Relaxed surfaces of Sr2HfZnO5 (Ima2)

Miller indices refer to the conventional cell with roughly a = 15.3 Å, b = 6.0 Å, c = 5.7 Å. A slab's termination, or an adsorbate's site, needn't be the most stable one. Unless it was free, the lattice is the bulk crystal's, which may come from another functional.

A (100) slab (4 Hf, 20 O, 8 Sr and 4 Zn atoms), relaxed in r2SCAN with the first 16 atoms held:
36
Lattice="5.78 0 0 0 5.9042 0 0 0 28.9289" pbc="T T F"
Hf 2.889 0 11.528
Hf 5.779 2.952 11.528
O 4.343 1.442 11.782
O 1.453 1.51 11.782
Sr 2.959 3.019 13.387
Sr 0.069 5.837 13.387
O 5.616 3.366 13.572
O 2.726 5.49 13.572
Zn 3.046 0.38 15.357
O 4.942 0.873 15.357
O 2.052 2.08 15.357
Zn 0.156 2.572 15.357
O 5.616 3.366 17.142
O 2.726 5.49 17.142
Sr 2.959 3.019 17.327
Sr 0.069 5.837 17.327
O 2.08 3.73 7.676
O 4.97 5.126 7.676
Zn 0.251 3.616 7.873
Zn 3.141 5.24 7.873
O 2.712 0.385 9.481
O 5.602 2.568 9.481
Sr 0.086 0.152 9.645
Sr 2.976 2.8 9.645
O 1.449 4.394 11.273
O 4.339 4.462 11.273
O 1.298 1.345 19.001
O 4.188 1.607 19.001
Hf 0.032 2.97 19.217
Hf 2.922 5.886 19.217
O 1.649 4.222 19.459
O 4.539 4.634 19.459
Sr 0.181 0.171 21.052
Sr 3.071 2.781 21.052
O 2.708 0.367 21.214
O 5.598 2.585 21.214

A (110) slab (4 Hf, 20 O, 8 Sr and 4 Zn atoms), relaxed in r2SCAN with the first 14 atoms held:
36
Lattice="5.78 0 0 2.89 8.2063 0 0 0 26.3539" pbc="T T F"
Sr 5.849 1.759 11.102
O 2.726 2.056 11.36
Hf 2.889 0 11.708
O 5.616 6.151 12.057
Sr 2.959 6.448 12.314
O 4.343 0.282 13.145
O 1.453 0.306 13.209
O 5.616 2.82 13.341
Zn 5.936 4.771 13.44
Sr 2.959 2.772 13.732
O 2.052 4.948 13.9
Hf 5.779 1.062 14.463
O 4.942 5.382 15.026
Sr 5.849 7.558 15.194
O 5.425 0.348 7.705
Zn 5.929 2.133 8.097
O 4.817 6.622 8.111
Sr 3.052 0.563 8.157
O 1.898 2.632 8.377
Hf 3.147 7.087 8.974
O 4.883 3.102 9.361
Sr 5.946 5.263 9.704
Zn 3.002 3.356 9.781
O 2.691 5.326 9.924
O 7.145 7.831 10.209
O 4.166 7.986 10.384
Zn 3.045 5.513 15.524
O 4.19 1.774 15.574
O 2.699 7.484 15.623
O 1.351 1.807 15.791
Sr 6.007 3.872 16.565
O 2.63 4.147 16.927
Hf 3.208 2.191 17.216
Sr 0.247 0.294 17.782
O 2.638 0.373 17.757
O 4.917 2.382 18.147

A (011) slab (12 Hf, 60 O, 24 Sr and 12 Zn atoms), relaxed in r2SCAN with the first 46 atoms held:
108
Lattice="8.7003 0 0 -0.8538 14.5431 0 0 0 27.7908" pbc="T T F"
O 2.114 3.383 11.483
O 3.628 7.26 11.483
O 6.037 10.654 11.483
O 7.552 14.531 11.483
O 2.522 0.37 11.626
O 0.887 5.947 11.626
O 6.445 7.642 11.626
O 4.81 13.218 11.626
Zn 6.172 3.377 11.83
Zn 1.395 10.649 11.83
O 5.265 1.696 12.309
O 0.488 8.968 12.309
O 0.688 1.81 13.5
O 6.635 4.235 13.53
Sr 0.288 4.449 13.521
O 3.097 5.205 13.5
Sr 5.522 6.319 13.521
O 4.611 9.082 13.5
O 1.858 11.506 13.53
Sr 4.211 11.72 13.521
O 7.02 12.477 13.5
Sr 0.744 13.591 13.521
Sr 6.981 0.729 13.614
Sr 3.514 2.599 13.614
Sr 2.204 8 13.614
Sr 7.438 9.871 13.614
O 2.761 0.814 15.177
O 1.126 6.391 15.177
O 6.684 8.086 15.177
O 5.049 13.662 15.177
Zn 6.388 3.778 15.429
Zn 1.611 11.049 15.429
Hf 0.876 1.624 15.582
O 1.625 3.546 15.613
Hf 2.838 5.26 15.582
O 4.033 6.941 15.613
Hf 4.799 8.895 15.582
O 5.548 10.818 15.613
Hf 6.761 12.531 15.582
O -0.744 14.213 15.613
O 7.584 2.234 15.756
O 4.442 3.929 15.756
O 2.807 9.505 15.756
O -0.335 11.201 15.756
Zn 8.092 6.936 15.961
Zn 3.315 14.207 15.961
O 5.015 1.484 8.294
Zn 3.347 14.507 8.315
O 2.578 12.957 8.516
O 6.662 4.281 8.701
Sr 4.301 3.644 8.89
Sr 7.233 1.881 9.062
O 0.902 1.51 9.336
O 2.685 5.51 9.36
O -0.257 7.6 9.395
O 5.141 8.93 9.382
O 6.667 12.422 9.364
Sr 6.009 6.538 9.495
Sr 4.313 11.61 9.525
Sr 0.456 13.616 9.48
Sr 0.259 4.721 9.579
Sr 2.175 7.922 9.618
Sr 7.468 9.935 9.643
O 3.068 10.05 10.969
O 7.964 2.966 11.14
O 4.839 4.627 11.09
O 0.011 11.773 11.058
Hf 0.928 1.736 11.349
Hf 2.939 5.277 11.42
Zn -0.321 7.455 11.392
Hf 4.808 8.964 11.415
Hf 6.809 12.645 11.389
Zn 4.412 0.145 11.574
O 2.419 12.536 16.446
O 7.182 5.241 16.494
O 4.656 0.632 17.641
Sr 6.995 0.654 17.626
Sr 3.448 2.608 17.624
O 5.08 8.723 17.616
O 6.491 12.677 17.613
O 1.025 1.552 17.653
Sr 0.223 4.251 17.735
O 2.653 5.305 17.653
O -0.113 7.791 17.657
Sr 2.222 8.062 17.728
Sr 7.482 9.891 17.731
Sr 5.4 6.186 17.77
Sr 0.624 13.31 17.801
Sr 4.061 11.486 17.861
O 3.133 9.715 19.203
O -0.288 11.643 19.185
O 7.741 2.643 19.355
O 4.64 4.197 19.35
Zn 8.174 7.083 19.442
Zn 3.411 14.392 19.424
Hf 0.923 1.515 19.627
Zn 6.183 3.406 19.614
Hf 2.722 5.25 19.634
Hf 4.818 8.834 19.619
Hf 6.708 12.488 19.61
O 2.544 0.427 19.727
O 1.91 3.315 19.682
O 3.716 6.981 19.665
O 6.444 7.543 19.741
O 5.851 10.585 19.666
O 4.783 13.25 19.71
O 7.57 14.404 19.662
O 0.901 5.954 19.756

A (100) slab (8 Hf, 40 O, 16 Sr and 8 Zn atoms), relaxed in r2SCAN:
72
Lattice="5.78 0 0 0 11.8083 0 0 0 30.7139" pbc="T T F"
O 2.064 3.715 7.706
O 4.954 5.141 7.706
Zn 0.231 3.646 7.999
Zn 3.121 5.21 7.999
O 5.551 2.35 9.378
O 2.661 6.506 9.378
Sr 2.948 2.459 9.49
Sr 0.058 6.397 9.49
O 5.621 8.903 9.543
O 2.731 11.761 9.543
Sr 3.038 9.009 9.67
Sr 0.148 11.655 9.67
O 1.597 4.233 11.136
O 4.487 4.623 11.136
Hf 5.751 2.966 11.406
Hf 2.861 5.89 11.406
O 1.622 10.12 11.479
O 4.512 10.544 11.479
O 1.285 1.345 11.627
O 4.175 7.511 11.627
Hf 0.005 8.872 11.598
Hf 2.895 11.793 11.598
O 4.163 1.606 11.711
O 1.273 7.25 11.711
Sr 2.857 3.063 13.307
Sr 5.747 5.793 13.307
Sr 2.944 8.927 13.414
Sr 0.054 11.738 13.414
O 5.701 3.329 13.47
O 2.811 5.527 13.47
O 5.565 9.218 13.641
O 2.675 11.446 13.641
Zn 3.042 0.494 15.357
O 4.948 0.942 15.357
O 2.073 2.21 15.357
Zn 0.159 2.619 15.357
Zn 3.049 6.237 15.357
O 4.963 6.646 15.357
O 2.058 7.914 15.357
Zn 0.152 8.362 15.357
O 5.565 9.218 17.073
O 2.675 11.446 17.073
O 5.701 3.329 17.244
O 2.811 5.527 17.244
Sr 2.944 8.927 17.3
Sr 0.054 11.738 17.3
Sr 2.857 3.063 17.407
Sr 5.747 5.793 17.407
O 4.163 1.606 19.002
O 1.273 7.25 19.002
O 1.285 1.345 19.087
O 4.175 7.511 19.087
Hf 0.005 8.872 19.116
Hf 2.895 11.793 19.116
O 1.622 10.12 19.235
O 4.512 10.544 19.235
Hf 5.751 2.966 19.308
Hf 2.861 5.89 19.308
O 1.597 4.233 19.577
O 4.487 4.623 19.577
Sr 3.038 9.009 21.044
Sr 0.148 11.655 21.044
Sr 2.948 2.459 21.224
Sr 0.058 6.397 21.224
O 5.621 8.903 21.171
O 2.731 11.761 21.171
O 5.551 2.35 21.336
O 2.661 6.506 21.336
Zn 0.231 3.646 22.715
Zn 3.121 5.21 22.715
O 2.064 3.715 23.008
O 4.954 5.141 23.008
